Relaxed crystal structures

Ba2SrSb2 (P21/c), relaxed in r2SCAN+rVV10:
{"group": "P2_1/c", "cell": {"a": 11.081, "b": 8.969, "c": 8.807, "beta": 94.94}, "sites": [["Ba", "4e", 0.0759, 0.2302, 0.0233], ["Ba", "4e", 0.313, 0.6992, 0.976], ["Sr", "4e", 0.3785, 0.1093, 0.8341], ["Sb", "4e", 0.1241, 0.5616, 0.2409], ["Sb", "4e", 0.3712, 0.0634, 0.2027]]}

Sr2ZnSbP (Cmc21), relaxed in r2SCAN+rVV10:
{"group": "Cmc2_1", "cell": {"a": 4.351, "b": 18.385, "c": 7.192}, "sites": [["Sr", "4a", 0, 0.0115, 0], ["Sr", "4a", 0, 0.1925, 0.2413], ["Zn", "4a", 0, 0.3741, 0.0696], ["Sb", "4a", 0, 0.1657, 0.7455], ["P", "4a", 0, 0.4282, 0.7765]]}

Sr2ZnSbP (P-6m2), relaxed in r2SCAN+rVV10:
{"group": "P-6m2", "cell": {"a": 4.386, "c": 8.443}, "sites": [["Sr", "2g", 0, 0, 0.2656], ["Zn", "1c", "1/3", "2/3", 0], ["P", "1e", "2/3", "1/3", 0], ["Sb", "1d", "1/3", "2/3", 0.5]]}
